Relaxed structures from a DFT study of a Si dangling bond (backed by two Si and one O) near the interface of SiO2 on Si(001)

They can include metastable forms and reference structures, such as a clean host or a free molecule. Learned potentials proposed many of the starting structures, and made any amorphous part.

A reaction's end (FH7O86Si166), relaxed in HSE06:
260
Lattice="12.1738 0 0 0 12.1738 0 -0.3008 0.1299 29.8115" pbc="T T T"
O 0.97 8.33 0.032
O 5.982 6.081 0.13
Si 9.371 11.262 0.131
O 3.822 1.377 0.25
Si 2.464 8.954 0.418
O 10.433 10.114 0.512
Si 2.27 0.923 0.566
Si 4.492 5.56 0.646
Si 5.301 1.916 0.719
Si 7.468 6.626 0.694
Si 11.728 7.685 0.654
Si 7.13 10.571 0.654
Si 11.911 3.912 0.765
Si 9.566 3.296 0.926
O 9.87 0.328 1.022
Si 2.33 10.982 1.702
Si 3.523 7.344 1.835
Si 6.122 0.077 1.948
Si 10.915 9.439 1.945
Si 1.121 2.435 1.971
Si 12.105 5.876 2.004
Si 7.21 8.595 1.954
Si 4.827 3.74 2.076
Si 8.419 4.977 2.06
Si 9.663 1.402 2.239
Si 0.524 10.417 3.184
Si 4.18 11.559 3.162
Si 2.927 3.144 3.326
Si 1.772 6.644 3.272
Si 5.328 8.012 3.253
Si 9.046 9.095 3.349
Si 6.645 4.287 3.422
Si 10.254 5.561 3.405
Si 7.809 0.69 3.454
Si 11.587 1.781 3.463
Si 3.55 1.222 4.569
Si 1.132 8.549 4.556
Si 4.755 9.804 4.642
Si 10.88 3.68 4.701
Si 2.369 4.92 4.731
Si 5.995 6.182 4.65
Si 8.446 10.962 4.684
Si -0.045 12.109 4.736
Si 7.206 2.486 4.799
Si 9.657 7.347 4.776
Si 1.784 0.611 6.024
Si 5.333 1.835 6.026
Si 4.205 5.531 6.046
Si 11.528 7.973 6.029
Si 2.933 9.157 5.982
Si 6.597 10.368 6.02
Si 9.068 3.075 6.083
Si 0.524 4.307 6.051
Si 7.802 6.737 6.066
Si 10.264 11.557 6.057
Si 9.67 1.231 7.4
Si 1.144 2.456 7.369
Si 4.777 3.677 7.383
Si 8.431 4.904 7.415
Si -0.071 6.135 7.394
Si 3.569 7.354 7.383
Si 7.206 8.56 7.414
Si 10.881 9.756 7.425
Si 2.359 10.967 7.384
Si 5.986 12.196 7.381
Si 7.823 0.639 8.732
Si 11.495 1.859 8.741
Si 2.957 3.079 8.738
Si 10.271 5.522 8.748
Si 1.754 6.726 8.747
Si 4.172 11.574 8.747
Si 6.601 4.271 8.755
Si 5.39 7.938 8.769
Si 9.043 9.143 8.773
Si 0.532 10.396 8.759
Si -0.076 0.056 10.113
Si 3.56 1.247 10.087
Si 7.231 2.458 10.109
Si 10.896 3.692 10.102
Si 2.372 4.898 10.107
Si 5.986 6.09 10.127
Si 9.636 7.303 10.132
Si 1.122 8.548 10.088
Si 4.785 9.766 10.112
Si 8.435 10.998 10.096
Si 5.389 1.847 11.438
Si 2.947 9.136 11.433
Si 10.257 11.628 11.448
Si 1.743 0.663 11.475
Si 9.061 3.1 11.459
Si 0.567 4.275 11.463
Si 4.169 5.492 11.512
Si 7.814 6.671 11.499
Si 11.478 7.924 11.45
Si 6.609 10.398 11.453
Si 9.678 1.296 12.815
Si 4.803 3.636 12.843
Si -0.037 6.098 12.798
Si 3.53 7.345 12.839
Si 7.184 8.544 12.768
Si 10.832 9.768 12.754
Si 2.331 10.961 12.753
Si 5.995 12.226 12.816
Si 1.184 2.485 12.884
Si 8.441 4.857 12.91
Si 5.372 7.977 14.147
Si 8.986 9.194 14.094
Si 0.502 10.321 14.073
Si 4.138 11.555 14.113
Si 7.823 0.751 14.151
Si 11.494 1.903 14.202
Si 10.353 5.5 14.171
Si 1.736 6.69 14.232
Si 3.046 3.012 14.279
Si 6.574 4.22 14.272
Si 9.714 7.396 15.403
Si 8.347 11.055 15.411
Si -0.084 12.154 15.401
Si 5.972 6.164 15.473
Si 1.057 8.54 15.537
Si 4.77 9.784 15.524
Si 3.591 1.097 15.612
Si 10.919 3.707 15.631
Si 2.499 4.893 15.593
Si 7.145 2.389 15.745
Si 7.939 6.599 16.629
Si 10.283 11.402 16.654
Si 1.785 0.095 16.797
Si 11.254 8.439 16.848
Si 2.837 9.346 16.8
Si 6.426 10.928 16.76
Si 8.882 3.559 16.883
Si 0.68 4.316 16.921
Si 5.53 1.043 16.991
Si 4.306 5.569 17
O 8.29 5.073 17.096
O 10.732 9.941 17.193
O 2.329 10.812 17.301
O 0.392 5.763 17.605
H 4.796 4.34 17.692
F 10.009 0.163 17.916
O 7.849 7.638 17.882
O 3.085 8.413 18.135
O 6.867 10.156 18.149
O 1.279 0.754 18.193
O 1.054 3.333 18.167
O 9.203 3.131 18.427
O 11.342 7.838 18.363
Si 4.153 7.292 18.64
Si 11.701 6.345 18.835
Si 7.03 8.68 18.795
O 5.547 8.061 18.947
Si 1.586 2.084 19.037
O 10.361 5.478 18.993
Si 4.603 1.332 19.206
O 3.196 2.182 19.236
Si 9.66 4.158 19.598
O 4.316 12.016 19.815
H 11.674 10.005 20.032
O 3.724 6.714 20.119
O 5.628 2.113 20.186
O 0.405 6.348 20.169
O 7.836 8.834 20.181
O 0.778 1.975 20.434
H 11.753 10.67 20.357
O 10.757 3.41 20.476
O 8.407 4.65 20.459
H 2.132 10.999 20.613
O 6.078 5.738 20.806
O 7.999 1.473 21.1
H 2.404 7.962 21.074
O 8.703 11.152 21.141
Si 3.461 11.391 21.07
O 10.587 0.875 21.155
Si 11.531 2.198 21.174
Si 4.702 6.357 21.384
Si 6.545 2.025 21.514
Si 7.265 4.926 21.538
Si 8.12 9.697 21.519
Si 9.108 0.442 21.662
Si 0.539 6.953 21.655
O 1.714 8.052 21.736
O 4.215 10.11 21.703
O 6.709 3.518 22.108
O 11.325 7.651 22.065
O 3.347 0.357 22.217
O 5.033 7.698 22.205
O 4.002 5.232 22.302
O 6.723 9.791 22.311
O 9.197 9.022 22.491
O 5.854 1.082 22.644
O 0.797 5.689 22.627
Si 5.235 9.251 22.598
O 11.777 2.665 22.702
O 7.763 5.819 22.792
Si 4.332 1.141 23.22
O 3.894 2.688 23.18
O 9.969 4.578 23.207
Si 10.383 8.237 23.219
O 9.034 0.528 23.279
Si 3.878 4.238 23.572
Si 11.006 3.516 23.84
Si 8.953 5.646 23.872
O 9.724 7.041 24.096
Si 1.083 5.315 24.162
O 11.264 9.152 24.227
O 4.997 9.419 24.198
O 2.462 4.515 24.28
O 11.304 0.246 24.48
Si 9.853 0.939 24.598
O 4.24 0.461 24.693
O 10.108 2.526 24.741
O -0.081 4.329 24.715
O 5.045 4.528 24.66
O 1.146 6.671 25.019
O 1.697 12 24.977
O 4.804 7.057 25.162
O 8.41 5.11 25.286
Si 5.435 8.51 25.469
O 7.058 8.504 25.633
Si 0.223 12.156 25.623
Si 11.177 9.372 25.837
Si 3.085 12.281 25.772
O 9.073 0.459 25.907
Si 4.949 5.612 25.857
O 9.591 9.415 26.119
O -0.245 10.744 26.299
Si 1.127 7.372 26.469
O 2.264 8.521 26.51
O 0.321 1.304 26.595
O 11.873 8.13 26.626
Si 8.076 9.27 26.641
O 2.912 1.393 26.748
O 6.286 5.729 26.741
O 3.303 11.008 26.736
Si 7.758 5.073 26.755
O 3.689 5.218 26.767
O 7.473 10.762 26.83
O 4.812 8.989 26.887
O 7.469 3.557 27.21
Si 8.295 12.104 27.197
Si 3.316 9.485 27.263
Si 1.563 1.924 27.477
O 1.755 3.544 27.636
O 1.4 6.199 27.572
O 7.292 1.044 27.775
Si 2.488 5 27.812
O 8.724 5.886 27.774
O 8.168 8.478 28.044
Si 7.295 2.52 28.426
O 9.332 11.732 28.378
Si 8.737 7.159 28.807
O 1.285 1.215 28.908
O 3.007 9.39 28.852
H -0.167 4.275 29.166
H 6.04 10.485 29.225
O 5.901 2.595 29.263
O 3.17 5.174 29.273
O 10.263 7.428 29.347
O 8.559 2.817 29.378
